Crystal record: SnSiNi6Ge4 (P6/mmm)

SnSiNi6Ge4 was built from SnCo3Ge2 (P6/mmm; itself a constructed crystal) by replacing 50% of the Sn by Si in an ordered pattern, then replacing Co by Ni.

Structure relaxed by PBEsol in the program GPAW. Relaxed separately: the machine-learned potential MACE-MPA-0.

Computing times, on virtual CPUs of a shared AMD EPYC server
Method | k-points | One run
PBEsol (GPAW) | 7×7×4 | 2.4 min on 8 CPUs
r2SCAN (VASP) | 7×7×4 | not given
MACE-MPA-0 | n/a | under 1 s on 1 CPU
PBEsol+DMFT (w2dynamics) | 8×8×4 | not given
One run is the wall time to compute the 12-atom cell from scratch, at fixed geometry with those k-points, plus any analysis of its bands, orbitals and charges, which differs between methods. DMFT's k-points and times are for primitive cells, which can have fewer atoms, and one run covers its bands and all the iterations of its loop.

A machine-learned potential finds that this structure, once disturbed, distorts and gains at least 16 meV per atom. The properties listed below are for a state with no moment on Ni. The density of states is a broadened average over interpolated bands, and can be 20% or more from the value at the Fermi level itself.

The crystal is hexagonal (P6/mmm). Its primitive cell in extended XYZ format, in Å:
12
Lattice="5.015 0 0 -2.5075 4.3431 0 0 0 7.7549" pbc="T T T"
Ni 2.507 0 0
Ni 2.507 0 3.877
Ni 1.254 2.172 0
Ni 1.254 2.172 3.877
Ni -1.254 2.172 0
Ni -1.254 2.172 3.877
Ge 0 2.895 1.935
Ge 0 2.895 5.82
Ge 2.507 1.448 1.935
Ge 2.507 1.448 5.82
Si 0 0 0
Sn 0 0 3.877

Formation energy (eV/atom): PBEsol gives −0.280, MACE-MPA-0 gives −0.242
Volume per atom (Å³): PBEsol gives 14.08, MACE-MPA-0 gives 14.49
Bulk modulus (GPa): MACE-MPA-0 gives 135
Density of states within 0.4 eV of E_F (states/eV per atom): PBEsol gives 0.57

It has no band gap in PBEsol, and the states at the Fermi level are mainly Ni d. Dynamical mean-field theory (PBEsol+DMFT in w2dynamics; U = 8.5 eV and J = 0.93 eV on Ni d) describes the paramagnet at 600 K. Such results depend on U and J. The paramagnet is a Fermi liquid. It has a mass enhancement of 1.2 and no large unscreened d moment.

At 0 K, MACE-MPA-0 finds it unstable, with imaginary vibration at the zone centre (down to 85i cm⁻¹).